Relaxed structures from a DFT study of these cases:
- tetrakis(dimethylamido)hafnium adsorbed on a full inhibitor layer of 2,2,6,6-tetramethyl-3,5-heptanedione (enol) (bound by Hthd → C11H19O2* + ½ H2; 1.3 per nm²) on bare Cu(111)
- the reaction [C11H19O2]* + Hf(NMe2)4 → NMe2* + [C11H19O2]Hf(NMe2)3* (Hf(NMe2)4 = tetrakis(dimethylamido)hafnium) at a full inhibitor layer of 2,2,6,6-tetramethyl-3,5-heptanedione (enol) (bound by Hthd → C11H19O2* + ½ H2; 1.3 per nm²) on bare Cu(111)
- the reaction Hf(NMe2)4 → C8H23HfN4* + H* (by C-H scission; Hf(NMe2)4 = tetrakis(dimethylamido)hafnium) at a full inhibitor layer of 2,2,6,6-tetramethyl-3,5-heptanedione (enol) (bound by Hthd → C11H19O2* + ½ H2; 1.3 per nm²) on bare Cu(111)
- the reaction Hf(NMe2)4 → Hf(NMe2)3* + NMe2* (Hf(NMe2)4 = tetrakis(dimethylamido)hafnium) at a full inhibitor layer of 2,2,6,6-tetramethyl-3,5-heptanedione (enol) (bound by Hthd → C11H19O2* + ½ H2; 1.3 per nm²) on bare Cu(111)
- tetrakis(dimethylamido)hafnium adsorbed on a full inhibitor layer of 2,2,6,6-tetramethyl-3,5-heptanedione (enol) (bound by Hthd → C11H19O2* + ½ H2; 1.3 per nm²), less one molecule per cell, on bare Cu(111)
- the reaction Hf(NMe2)4 → C8H23HfN4* + H* (by C-H scission; Hf(NMe2)4 = tetrakis(dimethylamido)hafnium) at a full inhibitor layer of 2,2,6,6-tetramethyl-3,5-heptanedione (enol) (bound by Hthd → C11H19O2* + ½ H2; 1.3 per nm²), less one molecule per cell, on bare Cu(111)

They can include metastable forms and reference structures, such as a clean host or a free molecule. Learned potentials proposed many of the starting structures, and made any amorphous part.

A slab (C22Cu108H38O4), relaxed in r2SCAN+rVV10 with the first 54 atoms held:
172
Lattice="13.0813 0 0 -6.5407 11.3288 0 0 0 25" pbc="T T F"
Cu 2.907 0 6
Cu 7.267 0 6
Cu 11.628 0 6
Cu 0.727 1.259 6
Cu 5.087 1.259 6
Cu 9.448 1.259 6
Cu -1.454 2.518 6
Cu 2.907 2.518 6
Cu 7.267 2.518 6
Cu 0.727 3.776 6
Cu 5.087 3.776 6
Cu 9.448 3.776 6
Cu -1.454 5.035 6
Cu 2.907 5.035 6
Cu 7.267 5.035 6
Cu -3.634 6.294 6
Cu 0.727 6.294 6
Cu 5.087 6.294 6
Cu -1.454 7.553 6
Cu 2.907 7.553 6
Cu 7.267 7.553 6
Cu -3.634 8.811 6
Cu 0.727 8.811 6
Cu 5.087 8.811 6
Cu -5.814 10.07 6
Cu -1.453 10.07 6
Cu 2.907 10.07 6
Cu 1.454 0 8.056
Cu 5.814 0 8.056
Cu 10.174 0 8.056
Cu -0.727 1.259 8.056
Cu 3.634 1.259 8.056
Cu 7.994 1.259 8.056
Cu 1.454 2.518 8.056
Cu 5.814 2.518 8.056
Cu 10.174 2.518 8.056
Cu -0.727 3.776 8.056
Cu 3.634 3.776 8.056
Cu 7.994 3.776 8.056
Cu -2.907 5.035 8.056
Cu 1.454 5.035 8.056
Cu 5.814 5.035 8.056
Cu -0.727 6.294 8.056
Cu 3.634 6.294 8.056
Cu 7.994 6.294 8.056
Cu -2.907 7.553 8.056
Cu 1.454 7.553 8.056
Cu 5.814 7.553 8.056
Cu -5.087 8.811 8.056
Cu -0.727 8.811 8.056
Cu 3.634 8.811 8.056
Cu -2.907 10.07 8.056
Cu 1.454 10.07 8.056
Cu 5.814 10.07 8.056
Cu 2.179 1.238 10.11
Cu 6.544 1.253 10.106
Cu 10.893 1.25 10.08
Cu -0.004 2.508 10.078
Cu 4.351 2.506 10.085
Cu 8.714 2.521 10.141
Cu 2.172 3.764 10.088
Cu 6.536 3.75 10.104
Cu 10.871 3.769 10.131
Cu -0.017 5.019 10.1
Cu 4.348 5.019 10.087
Cu 8.721 5.012 10.133
Cu -2.19 6.274 10.109
Cu 2.18 6.274 10.081
Cu 6.524 6.281 10.075
Cu 0.001 7.534 10.083
Cu 8.716 7.523 10.101
Cu 4.364 7.554 10.115
Cu -2.187 8.801 10.077
Cu 2.172 8.794 10.083
Cu 6.537 8.821 10.14
Cu 4.359 10.047 10.105
Cu -4.387 10.065 10.135
Cu -0.007 10.054 10.079
Cu -2.205 11.312 10.111
Cu 2.171 11.322 10.082
Cu 6.543 11.302 10.12
Cu 11.597 0.008 12.104
Cu 5.078 1.248 12.118
Cu 9.459 1.191 12.109
Cu 0.704 1.283 12.105
Cu -1.434 2.483 12.112
Cu 2.902 2.522 12.12
Cu 0.735 3.761 12.138
Cu 5.052 3.756 12.136
Cu -1.398 5.011 12.149
Cu 2.893 5.016 12.14
Cu 7.197 5.031 12.096
Cu 0.734 6.274 12.124
Cu 5.057 6.252 12.127
Cu 2.873 7.515 12.114
Cu 7.257 7.493 12.096
Cu -1.429 7.557 12.094
Cu -3.609 8.766 12.085
Cu 0.723 8.787 12.128
Cu -1.442 10.043 12.116
Cu 2.869 10.042 12.107
Cu 0.709 11.287 12.108
Cu 2.943 0.009 12.197
Cu 7.207 2.484 12.19
Cu 9.449 3.738 12.235
Cu 9.423 6.314 12.179
Cu 5.024 8.757 12.187
Cu 7.253 10.035 12.251
O 10.085 5.169 13.82
O 8.502 2.817 13.891
O 5.935 9.397 13.93
O -4.68 10.751 13.882
H -1.33 7.062 14.325
H 7.236 0.635 14.465
H -2.191 11.319 14.462
H 2.697 1.871 14.574
H 4.015 7.7 14.585
H -3.722 7.715 14.686
H 3.319 9.316 14.722
H 5.922 2.627 15.127
C 9.972 5.084 15.097
H 8.789 0.265 15.215
C 8.619 2.978 15.151
C 6.058 9.526 15.187
C -4.842 10.762 15.153
C 3.756 8.491 15.294
C 7.78 0.635 15.414
H -0.501 5.961 15.427
C -1.256 6.75 15.372
C -2.389 11.046 15.503
C 2.591 1.678 15.646
H -2.275 9.963 15.587
C 9.358 4.012 15.743
C -3.66 7.388 15.729
C 7.151 10.168 15.793
C -2.608 6.28 15.911
H -0.901 7.611 15.943
C 2.763 0.183 15.957
H 1.606 2.037 15.958
C 7.815 2.03 16.043
H 8.431 7.045 16.037
H 2.988 8.1 15.966
H 4.916 0.19 16.118
C 6.397 2.624 16.112
H 5.881 6.968 16.113
C 4.967 8.944 16.101
H 0.741 11.258 16.083
H 3.356 2.26 16.167
H -3.395 8.251 16.343
H 6.423 3.65 16.487
H 4.195 10.915 16.609
H 5.781 2.031 16.792
H 9.376 4.027 16.818
C 5.563 7.729 16.831
H 7.138 10.211 16.869
C 4.512 10.002 17.118
C -2.464 5.982 17.405
H 6.422 8.008 17.444
H 9.436 1.636 17.455
C 8.381 1.918 17.463
H 4.804 7.286 17.481
C -3.897 11.302 17.468
H -1.795 5.137 17.585
H 3.662 9.617 17.686
H -3.818 10.246 17.74
H 5.297 10.265 17.828
H 1.705 0.367 17.863
H 9.655 5.774 17.878
H -2.041 6.858 17.9
H 3.457 0.508 17.964
H 7.829 1.147 18.004
H 8.275 2.846 18.027

A slab (C30Cu108H62HfN4O4), relaxed in r2SCAN+rVV10 with the first 54 atoms held:
209
Lattice="13.0813 0 0 -6.5407 11.3288 0 0 0 27.5" pbc="T T F"
Cu 2.907 0 6
Cu 7.267 0 6
Cu 11.628 0 6
Cu 0.727 1.259 6
Cu 5.087 1.259 6
Cu 9.448 1.259 6
Cu -1.454 2.518 6
Cu 2.907 2.518 6
Cu 7.267 2.518 6
Cu 0.727 3.776 6
Cu 5.087 3.776 6
Cu 9.448 3.776 6
Cu -1.454 5.035 6
Cu 2.907 5.035 6
Cu 7.267 5.035 6
Cu -3.634 6.294 6
Cu 0.727 6.294 6
Cu 5.087 6.294 6
Cu -1.454 7.553 6
Cu 2.907 7.553 6
Cu 7.267 7.553 6
Cu -3.634 8.811 6
Cu 0.727 8.811 6
Cu 5.087 8.811 6
Cu -5.814 10.07 6
Cu -1.453 10.07 6
Cu 2.907 10.07 6
Cu 1.454 0 8.055
Cu 5.814 0 8.055
Cu 10.174 0 8.055
Cu -0.727 1.259 8.055
Cu 3.634 1.259 8.055
Cu 7.994 1.259 8.055
Cu 1.454 2.518 8.055
Cu 5.814 2.518 8.055
Cu 10.174 2.518 8.055
Cu -0.727 3.776 8.055
Cu 3.634 3.776 8.055
Cu 7.994 3.776 8.055
Cu -2.907 5.035 8.055
Cu 1.454 5.035 8.055
Cu 5.814 5.035 8.055
Cu -0.727 6.294 8.055
Cu 3.634 6.294 8.055
Cu 7.994 6.294 8.055
Cu -2.907 7.553 8.055
Cu 1.454 7.553 8.055
Cu 5.814 7.553 8.055
Cu -5.087 8.811 8.055
Cu -0.727 8.811 8.055
Cu 3.634 8.811 8.055
Cu -2.907 10.07 8.055
Cu 1.454 10.07 8.055
Cu 5.814 10.07 8.055
Cu 2.181 1.224 10.094
Cu 10.896 1.243 10.075
Cu 6.539 1.266 10.11
Cu 0.006 2.517 10.078
Cu 4.36 2.512 10.085
Cu 8.69 2.516 10.104
Cu 2.188 3.782 10.12
Cu 10.899 3.77 10.087
Cu -0.002 5.022 10.069
Cu 4.329 5.025 10.104
Cu 8.711 5.022 10.115
Cu -2.196 6.272 10.12
Cu 2.198 6.252 10.128
Cu 6.54 6.265 10.089
Cu 0.002 7.522 10.08
Cu 8.726 7.524 10.093
Cu 4.354 7.566 10.101
Cu -2.178 8.794 10.084
Cu 2.166 8.786 10.075
Cu 6.53 8.823 10.129
Cu -0.012 10.057 10.079
Cu 4.354 10.058 10.097
Cu -2.212 11.304 10.108
Cu 2.164 11.321 10.073
Cu 6.539 11.301 10.116
Cu 6.519 3.767 10.171
Cu -4.389 10.058 10.159
Cu 5.083 6.334 12.046
Cu 11.601 0.022 12.105
Cu 5.069 1.217 12.089
Cu 9.44 1.227 12.081
Cu 0.706 1.274 12.083
Cu 2.855 2.458 12.068
Cu 11.623 2.496 12.089
Cu 9.493 3.73 12.099
Cu 0.724 3.779 12.138
Cu 4.996 3.78 12.142
Cu -1.417 5.015 12.137
Cu 0.745 6.262 12.134
Cu -1.425 7.517 12.12
Cu 2.873 7.534 12.131
Cu 7.274 7.556 12.063
Cu -3.599 8.764 12.096
Cu 0.712 8.782 12.099
Cu -1.45 10.037 12.119
Cu 2.86 10.051 12.07
Cu 0.707 11.289 12.105
Cu 7.248 2.476 12.222
Cu 7.267 5.028 12.165
Cu -3.592 6.27 12.197
Cu 5.031 8.792 12.191
Cu -5.788 10.068 12.285
Cu -3.622 11.301 12.257
Cu 2.824 5.04 12.585
N 4.158 4.348 13.899
O 8.381 5.556 13.938
O 5.877 9.85 13.881
O 7.503 2.86 14.168
H 5.082 6.242 14.161
H 3.235 10.287 14.153
H 3.201 2.507 14.31
H -3.981 7.989 14.315
H 1.047 8.447 14.316
O -4.476 10.824 14.265
H -0.905 1.893 14.432
H 6.133 4.848 14.474
H 10.433 3.567 14.648
C 5.115 5.222 14.573
C 3.985 3.157 14.722
H 4.114 8.082 14.662
H 7.807 0.488 14.824
H 4.911 2.57 14.765
Hf 0.857 5.241 14.816
H 0.749 2.28 14.902
H -2.55 7.16 14.934
H -0.572 8.89 14.886
H 10.252 0.407 15.044
H 6.125 0.837 15.049
C -0.298 2.482 15.145
N -0.612 3.888 15.053
C 5.826 10.136 15.139
H 4.153 0.591 15.218
C 8.38 5.458 15.218
C -3.486 7.644 15.23
H 6.873 7.634 15.21
C 0.358 8.371 15.166
C 3.437 10.685 15.157
H -2.24 5.174 15.26
C 7.652 3.081 15.396
C -1.999 4.117 15.35
N 0.13 6.996 15.543
C -4.88 10.878 15.455
C 7.058 0.695 15.586
H 4.909 5.298 15.646
H -2.194 10.234 15.625
H 3.692 3.429 15.744
C 4.098 8.397 15.71
H 2.516 10.611 15.726
H -3.238 8.531 15.806
C 8.035 4.318 15.928
C 4.507 9.859 15.851
C 6.873 10.667 15.866
H 3.127 6.154 16.036
C 8.673 6.722 16.021
H 0.811 8.93 16
C -2.479 11.205 16.033
H 3.073 8.292 16.069
H -0.503 2.087 16.151
C 7.297 7.382 16.186
H 0.413 11.153 16.236
H 4.738 7.737 16.293
C 7.423 1.933 16.39
H 2.294 2.034 16.384
H 10.828 3.776 16.365
H 9.586 1.626 16.565
N 1.721 4.717 16.604
C -3.885 11.206 16.588
H 6.617 6.698 16.699
H 4.765 0.14 16.819
H 7.376 8.299 16.769
H 5.353 2.457 16.889
C 2.776 5.641 16.936
C -0.453 6.955 16.875
H -1.343 7.592 16.926
H 6.69 10.825 16.914
H 8.094 4.377 17.001
C 2.319 1.262 17.149
C 8.709 1.715 17.204
H -0.754 5.944 17.152
C 4.514 10.206 17.342
C 6.307 2.289 17.386
H 3.655 5.139 17.374
H -3.017 5.723 17.393
C 9.233 6.425 17.42
H -3.713 9.219 17.494
H 4.708 11.266 17.52
H 0.314 3.495 17.565
H 0.252 7.321 17.636
H 1.352 1.258 17.654
H 2.448 6.413 17.65
H 8.621 0.798 17.793
C 1.156 4.144 17.803
H 3.531 9.976 17.758
C -3.963 10.236 17.776
H 3.079 1.542 17.885
H 8.883 2.541 17.896
H -3.493 7.344 17.886
H 5.252 9.616 17.891
H 6.557 3.185 17.957
H 6.182 1.468 18.098
H 8.464 6.018 18.078
H -4.947 10.226 18.247
H 1.899 3.554 18.357
H 0.799 4.926 18.491
H -3.24 10.558 18.531

A slab (C22Cu108H38O4), relaxed in r2SCAN+rVV10 with the first 54 atoms held:
172
Lattice="13.0813 0 0 -6.5407 11.3288 0 0 0 25" pbc="T T F"
Cu 2.907 0 6
Cu 7.267 0 6
Cu 11.628 0 6
Cu 0.727 1.259 6
Cu 5.087 1.259 6
Cu 9.448 1.259 6
Cu -1.454 2.518 6
Cu 2.907 2.518 6
Cu 7.267 2.518 6
Cu 0.727 3.776 6
Cu 5.087 3.776 6
Cu 9.448 3.776 6
Cu -1.454 5.035 6
Cu 2.907 5.035 6
Cu 7.267 5.035 6
Cu -3.634 6.294 6
Cu 0.727 6.294 6
Cu 5.087 6.294 6
Cu -1.454 7.553 6
Cu 2.907 7.553 6
Cu 7.267 7.553 6
Cu -3.634 8.811 6
Cu 0.727 8.811 6
Cu 5.087 8.811 6
Cu -5.814 10.07 6
Cu -1.453 10.07 6
Cu 2.907 10.07 6
Cu 1.454 0 8.056
Cu 5.814 0 8.056
Cu 10.174 0 8.056
Cu -0.727 1.259 8.056
Cu 3.634 1.259 8.056
Cu 7.994 1.259 8.056
Cu 1.454 2.518 8.056
Cu 5.814 2.518 8.056
Cu 10.174 2.518 8.056
Cu -0.727 3.776 8.056
Cu 3.634 3.776 8.056
Cu 7.994 3.776 8.056
Cu -2.907 5.035 8.056
Cu 1.454 5.035 8.056
Cu 5.814 5.035 8.056
Cu -0.727 6.294 8.056
Cu 3.634 6.294 8.056
Cu 7.994 6.294 8.056
Cu -2.907 7.553 8.056
Cu 1.454 7.553 8.056
Cu 5.814 7.553 8.056
Cu -5.087 8.811 8.056
Cu -0.727 8.811 8.056
Cu 3.634 8.811 8.056
Cu -2.907 10.07 8.056
Cu 1.454 10.07 8.056
Cu 5.814 10.07 8.056
Cu 8.717 0.001 10.104
Cu 6.53 1.247 10.085
Cu 2.17 1.25 10.079
Cu 10.891 1.259 10.128
Cu -0.026 2.505 10.109
Cu 4.35 2.501 10.089
Cu 8.721 2.502 10.121
Cu 2.177 3.759 10.077
Cu 6.526 3.76 10.078
Cu 10.894 3.761 10.127
Cu -0.016 5.019 10.109
Cu 4.366 5.034 10.115
Cu 8.72 5.014 10.092
Cu -2.178 6.271 10.097
Cu 2.173 6.273 10.082
Cu 6.534 6.297 10.128
Cu -0.004 7.539 10.084
Cu 4.36 7.534 10.104
Cu 8.697 7.552 10.123
Cu -2.202 8.798 10.103
Cu 2.169 8.794 10.078
Cu 6.54 8.793 10.125
Cu -4.371 10.056 10.108
Cu -0.003 10.052 10.084
Cu 4.354 10.069 10.103
Cu -2.182 11.315 10.084
Cu 6.529 11.307 10.126
Cu 2.924 0.023 12.09
Cu 5.078 1.241 12.138
Cu 0.743 1.258 12.122
Cu 2.907 2.506 12.136
Cu 7.225 2.488 12.133
Cu 5.071 3.733 12.124
Cu 0.758 3.76 12.116
Cu 2.883 5.006 12.122
Cu 7.266 4.97 12.094
Cu 0.727 6.282 12.123
Cu 9.451 6.272 12.085
Cu -1.445 7.546 12.119
Cu 2.863 7.527 12.108
Cu 0.705 8.789 12.129
Cu 5.033 8.816 12.11
Cu 2.862 10.017 12.097
Cu -1.447 10.063 12.121
Cu 0.687 11.304 12.116
Cu 9.38 1.237 12.172
Cu -1.413 2.496 12.185
Cu 9.4 3.759 12.162
Cu -1.436 5.06 12.173
Cu 5.036 6.228 12.183
Cu 7.283 7.502 12.2
Cu -3.583 8.807 12.169
Cu 7.245 10.101 12.165
Cu 5.085 11.296 12.168
O -2.124 3.763 13.801
O 5.93 7.187 13.839
O -5.015 8.976 13.806
O 10.47 0.964 13.891
H -2.626 9.811 14.419
H 2.288 10.316 14.407
H 2.044 0.168 14.471
H 5.517 4.653 14.518
H -0.75 5.869 14.454
H -3.257 6.155 14.464
H 3.585 6.315 14.479
H 4.751 10.03 14.889
C 10.301 1.198 15.136
C 10.806 3.654 15.075
C 6.099 7.226 15.108
C -5.131 8.914 15.086
H 7.826 0.064 15.386
C 2.118 10.684 15.424
C -0.793 5.617 15.518
C -3.296 5.853 15.518
C 3.745 6.503 15.545
C -2.766 9.659 15.494
C -4.639 11.298 15.539
C 5.616 4.847 15.591
C 10.471 2.46 15.717
H 0.06 4.973 15.744
H 8.828 5.356 15.691
C 7.044 8.061 15.723
H -2.404 8.659 15.74
H 0.855 0.17 15.777
H 3.41 7.521 15.759
H 6.65 4.64 15.879
C -2.118 4.942 15.888
C 5.212 6.29 15.938
C -4.232 9.86 15.896
C 4.541 10.315 15.923
H 1.818 9.828 16.036
H -2.141 10.391 16.011
C 3.387 11.32 16.004
H 2.525 0.675 16.093
H 4.963 4.147 16.117
H 3.112 5.806 16.1
H -0.682 6.548 16.078
H -3.271 6.758 16.127
H 5.453 10.727 16.36
H 4.283 9.414 16.481
H 10.339 2.517 16.781
H 7.063 8.052 16.798
C -2.14 4.714 17.401
C 5.363 6.491 17.446
C -4.365 9.669 17.407
C 9.677 0.341 17.471
H 8.859 1.055 17.584
H -1.354 4.025 17.717
H 9.979 4.328 17.744
H -4.085 8.659 17.715
H 6.379 6.277 17.786
H 5.101 7.507 17.752
H -5.38 9.871 17.757
H -1.971 5.669 17.903
H -3.695 10.368 17.913
H 10.568 0.751 17.952
H 4.691 5.804 17.964
H 2.861 10.76 18.01

A slab (C30Cu108H62HfN4O4), relaxed in r2SCAN+rVV10 with the first 54 atoms held:
209
Lattice="13.0813 0 0 -6.5407 11.3288 0 0 0 27.5" pbc="T T F"
Cu 2.907 0 6
Cu 7.267 0 6
Cu 11.628 0 6
Cu 0.727 1.259 6
Cu 5.087 1.259 6
Cu 9.448 1.259 6
Cu -1.454 2.518 6
Cu 2.907 2.518 6
Cu 7.267 2.518 6
Cu 0.727 3.776 6
Cu 5.087 3.776 6
Cu 9.448 3.776 6
Cu -1.454 5.035 6
Cu 2.907 5.035 6
Cu 7.267 5.035 6
Cu -3.634 6.294 6
Cu 0.727 6.294 6
Cu 5.087 6.294 6
Cu -1.454 7.553 6
Cu 2.907 7.553 6
Cu 7.267 7.553 6
Cu -3.634 8.811 6
Cu 0.727 8.811 6
Cu 5.087 8.811 6
Cu -5.814 10.07 6
Cu -1.453 10.07 6
Cu 2.907 10.07 6
Cu 1.454 0 8.055
Cu 5.814 0 8.055
Cu 10.174 0 8.055
Cu -0.727 1.259 8.055
Cu 3.634 1.259 8.055
Cu 7.994 1.259 8.055
Cu 1.454 2.518 8.055
Cu 5.814 2.518 8.055
Cu 10.174 2.518 8.055
Cu -0.727 3.776 8.055
Cu 3.634 3.776 8.055
Cu 7.994 3.776 8.055
Cu -2.907 5.035 8.055
Cu 1.454 5.035 8.055
Cu 5.814 5.035 8.055
Cu -0.727 6.294 8.055
Cu 3.634 6.294 8.055
Cu 7.994 6.294 8.055
Cu -2.907 7.553 8.055
Cu 1.454 7.553 8.055
Cu 5.814 7.553 8.055
Cu -5.087 8.811 8.055
Cu -0.727 8.811 8.055
Cu 3.634 8.811 8.055
Cu -2.907 10.07 8.055
Cu 1.454 10.07 8.055
Cu 5.814 10.07 8.055
Cu 2.189 1.238 10.089
Cu 10.9 1.247 10.106
Cu 6.546 1.266 10.136
Cu -0.034 2.509 10.102
Cu 4.36 2.505 10.088
Cu 8.694 2.518 10.108
Cu 6.537 3.747 10.126
Cu 10.901 3.74 10.13
Cu 2.168 3.758 10.086
Cu -0.009 5.027 10.085
Cu 4.347 5.017 10.082
Cu 8.712 5.024 10.075
Cu -2.185 6.279 10.079
Cu 2.174 6.276 10.089
Cu 6.525 6.295 10.094
Cu -0.002 7.539 10.089
Cu 8.698 7.55 10.094
Cu 4.357 7.56 10.109
Cu -2.185 8.8 10.085
Cu 2.169 8.792 10.081
Cu 6.532 8.817 10.144
Cu -4.377 10.068 10.123
Cu -0.005 10.056 10.082
Cu -2.189 11.312 10.111
Cu 2.17 11.308 10.07
Cu 6.53 11.303 10.131
Cu 4.369 10.074 10.154
Cu 9.359 1.227 12.033
Cu 0.779 1.289 12.043
Cu 5.075 1.247 12.134
Cu 2.914 2.524 12.126
Cu 0.715 3.783 12.112
Cu 5.058 3.76 12.131
Cu 9.425 3.793 12.113
Cu -1.456 5.023 12.126
Cu 2.881 5.017 12.132
Cu 7.245 5.032 12.103
Cu 5.048 6.243 12.093
Cu 0.711 6.275 12.135
Cu 9.447 6.271 12.086
Cu -1.445 7.525 12.119
Cu 2.862 7.521 12.124
Cu 7.27 7.505 12.145
Cu -3.597 8.762 12.09
Cu 0.708 8.78 12.144
Cu -1.445 10.038 12.123
Cu 2.854 10.033 12.107
Cu 0.692 11.279 12.119
Cu 2.945 0.002 12.19
Cu 11.621 0.001 12.218
Cu 5.015 8.787 12.201
Cu 7.273 10.056 12.208
Cu 7.254 2.533 12.32
Cu 11.562 2.527 12.274
N 11.568 1.225 13.812
O 6.211 8.556 13.902
O -4.688 10.341 13.958
H 9.48 0.858 14.069
H -3.622 6.45 14.14
H 0.556 1.542 14.164
O 7.424 2.374 14.37
H 4.803 6.445 14.367
H -2.182 10.444 14.633
C 10.407 0.97 14.651
H 2.847 1.257 14.683
C -0.385 1.382 14.706
H 8.279 4.727 14.661
H -1.195 5.754 14.823
H 3.646 8.69 14.799
H 0.64 4.377 14.961
H 10.536 0.034 15.213
H 2.294 3.845 15.241
C -3.773 6.794 15.172
H -3.478 7.841 15.204
C 6.301 8.635 15.176
C -4.806 10.182 15.218
H -0.516 2.283 15.345
H -0.262 0.516 15.37
H 10.25 1.789 15.368
C 7.974 2.795 15.409
C 8.696 4.043 15.396
H 6.12 5.894 15.413
C 5.161 6.42 15.402
H 8.244 6.737 15.4
H 7.174 0.246 15.573
C 1.476 4.449 15.662
H 1.813 5.498 15.66
H -1.231 7.257 15.736
C -2.368 10.367 15.709
C 2.739 1.072 15.756
C -1.452 6.189 15.794
C 3.913 8.54 15.85
C 7.276 9.402 15.825
H 5.517 2.232 15.92
H 4.441 5.833 15.978
C 5.27 7.832 15.988
H -2.246 9.323 16.005
H 1.813 1.531 16.109
C 9.796 4.491 16.077
C -2.929 5.973 16.128
C -3.757 10.904 16.079
H -1.604 10.953 16.224
H 3.568 1.564 16.261
H 3.129 7.932 16.312
H 3.929 9.512 16.35
H 8.671 0.221 16.519
C 7.632 0.556 16.514
H -0.777 5.784 16.557
C 7.542 2.074 16.701
O 10.621 3.7 16.731
C 6.06 2.489 16.829
H 7.288 9.359 16.9
H 5.968 3.566 16.994
N 1.107 3.995 16.989
H 7.118 0.054 17.337
H 11.073 0.801 17.297
H 3.046 3.297 17.483
C 5.62 7.714 17.472
C -3.214 6.453 17.564
H 6.594 7.24 17.619
H -2.942 7.508 17.649
C -3.972 10.737 17.582
H 5.61 1.971 17.681
Hf -0.716 3.484 17.721
H 8.805 6.352 17.8
C 2.258 3.955 17.872
H -3.915 9.693 17.897
H -4.936 11.147 17.892
H 9.287 2.134 18.008
C 8.258 2.483 17.984
H 2.699 4.957 17.995
H 4.867 7.094 17.965
H 5.625 8.683 17.975
H 5.747 11.034 17.952
H 8.257 3.567 18.121
H -3.193 11.289 18.115
C 11.629 0.551 18.204
H -2.631 5.888 18.292
N -0.702 1.694 18.685
H 0.66 6.11 18.741
H 7.731 2.037 18.831
H 1.98 3.595 18.867
H 10.904 0.195 18.953
N -0.773 4.7 19.337
C -0.04 5.928 19.557
H -0.718 6.793 19.62
H 0.711 0.582 19.811
C -0.018 1.397 19.926
H 10.815 3.516 20.231
H 0.514 2.277 20.293
C -1.717 4.444 20.409
H -2.453 5.258 20.506
H 0.528 5.893 20.498
H 12.351 1.087 20.706
H -1.206 4.351 21.378
